Relaxed structures from a DFT study of the reaction BH3(g) + H* → BH2* + H2(g) (exchange with a surface group; the two bonds swap partners) at a surface Si atom on H-covered Si0.75Ge0.25(001)-2×1, strained to the lattice of Si (−1.0%)

They can include metastable forms and reference structures, such as a clean host or a free molecule. Learned potentials proposed many of the starting structures, and made any amorphous part.

A slab (BGe27H49Si85), relaxed in r2SCAN+rVV10 with the first 64 atoms held:
162
Lattice="15.3748 0 0 0 15.3748 0 0 0 25" pbc="T T F"
H 1.922 0.796 6.033
H 5.766 0.796 6.033
H 9.609 0.796 6.033
H 13.453 0.758 6
H 1.922 3.047 6.033
H 5.766 3.047 6.033
H 9.609 3.047 6.033
H 13.453 3.085 6
H 1.922 4.64 6.033
H 5.766 4.64 6.033
H 9.609 4.602 6
H 13.453 4.602 6
H 1.922 6.891 6.033
H 5.766 6.891 6.033
H 9.609 6.929 6
H 13.453 6.929 6
H 1.922 8.446 6
H 5.766 8.483 6.033
H 9.609 8.483 6.033
H 13.453 8.483 6.033
H 5.766 10.735 6.033
H 9.609 10.735 6.033
H 13.453 10.735 6.033
H 1.922 10.773 6
H 1.922 12.327 6.033
H 5.766 12.327 6.033
H 9.609 12.327 6.033
H 13.453 12.327 6.033
H 1.922 14.579 6.033
H 5.766 14.579 6.033
H 9.609 14.579 6.033
H 13.453 14.579 6.033
Si 1.922 1.922 7.009
Si 5.766 1.922 7.009
Si 9.609 1.922 7.009
Ge 13.453 1.922 7.009
Si 1.922 5.766 7.009
Si 5.766 5.766 7.009
Ge 9.609 5.766 7.009
Ge 13.453 5.766 7.009
Ge 1.922 9.609 7.009
Si 5.766 9.609 7.009
Si 9.609 9.609 7.009
Si 13.453 9.609 7.009
Si 1.922 13.453 7.009
Si 5.766 13.453 7.009
Si 9.609 13.453 7.009
Si 13.453 13.453 7.009
Si 0 1.922 8.391
Ge 3.844 1.922 8.391
Si 7.687 1.922 8.391
Si 11.531 1.922 8.391
Ge 0 5.766 8.391
Si 3.844 5.766 8.391
Si 7.687 5.766 8.391
Si 11.531 5.766 8.391
Si 0 9.609 8.391
Si 3.844 9.609 8.391
Si 7.687 9.609 8.391
Si 11.531 9.609 8.391
Ge 0 13.453 8.391
Ge 3.844 13.453 8.391
Si 7.687 13.453 8.391
Si 11.531 13.453 8.391
Si 7.641 3.849 9.745
Si 11.572 3.847 9.745
Si 3.859 7.69 9.749
Si 7.689 11.528 9.746
Si 11.542 11.528 9.747
Si 7.659 0 9.76
Ge 11.564 -0.001 9.794
Si 15.347 0.025 9.778
Si 15.347 3.816 9.771
Si 3.855 3.866 9.766
Si 0.002 7.713 9.762
Ge 7.651 7.686 9.791
Ge 11.549 7.689 9.781
Si 3.853 11.51 9.759
Si 15.373 11.508 9.76
Ge 3.876 15.371 9.844
Si 1.884 0.006 11.105
Si 1.914 3.842 11.06
Ge 9.604 3.864 11.089
Si 1.93 7.691 11.06
Si 9.604 7.694 11.124
Si 1.926 11.524 11.064
Si 9.614 11.515 11.072
Si 9.579 15.373 11.084
Si 13.485 0.008 11.242
Si 5.752 3.836 11.168
Si 13.452 3.802 11.187
Si 5.722 7.688 11.201
Ge 13.498 7.713 11.248
Ge 13.462 11.539 11.208
Ge 5.771 11.563 11.2
Si 5.811 15.354 11.249
Si 1.909 1.937 12.399
Si 9.608 1.905 12.417
Si 1.902 5.764 12.38
Si 1.917 9.607 12.392
Si 9.642 9.598 12.438
Si 1.922 13.444 12.394
Si 9.597 13.443 12.381
Si 9.642 5.813 12.469
Ge 5.742 1.933 12.642
Si 13.421 1.921 12.625
Ge 5.713 5.751 12.61
Si 13.493 13.475 12.632
Ge 13.465 5.709 12.651
Ge 5.749 9.596 12.651
Si 13.464 9.642 12.676
Si 5.788 13.47 12.671
Ge 0.071 1.938 13.925
Si 11.42 1.924 13.895
Si 3.695 1.951 13.902
Si 0.131 5.762 13.912
Si 3.684 5.759 13.895
Si 11.453 5.785 13.948
Si 0.114 9.614 13.898
Si 3.702 9.584 13.91
Si 7.796 9.641 13.917
Si 11.463 9.59 13.924
Si 0.117 13.44 13.897
Si 7.818 13.433 13.907
Si 3.742 13.458 13.874
Ge 11.449 13.451 13.898
Ge 7.799 1.904 13.966
Ge 7.754 5.78 13.965
Si 10.829 0.018 15.143
Si 10.895 3.845 15.15
Si 3.121 3.855 15.142
Si 0.701 7.692 15.124
Si 3.107 7.673 15.128
Si 0.69 11.528 15.133
Si 8.429 11.535 15.148
Si 10.833 11.501 15.144
Si 0.687 15.346 15.14
Ge 3.127 0.002 15.154
Si 0.723 3.874 15.17
Si 8.271 7.742 15.163
Ge 3.133 11.534 15.157
Si 8.429 15.32 15.165
Ge 8.463 3.846 15.264
Si 11.249 7.695 15.295
H 12.429 7.711 16.22
H 11.389 0.014 16.527
H 11.482 3.809 16.521
H 3.699 3.862 16.517
H 0.157 7.691 16.513
H 3.659 7.663 16.515
H 0.137 11.528 16.518
H 7.875 11.539 16.534
H 11.37 11.528 16.535
H 0.141 15.331 16.529
H 0.177 3.888 16.559
B 9.583 7.713 16.567
H 3.701 11.547 16.583
H 7.893 15.293 16.558
H 3.699 15.37 16.578
H 7.915 3.851 16.697
H 9.694 6.671 17.161
H 9.736 8.752 17.158
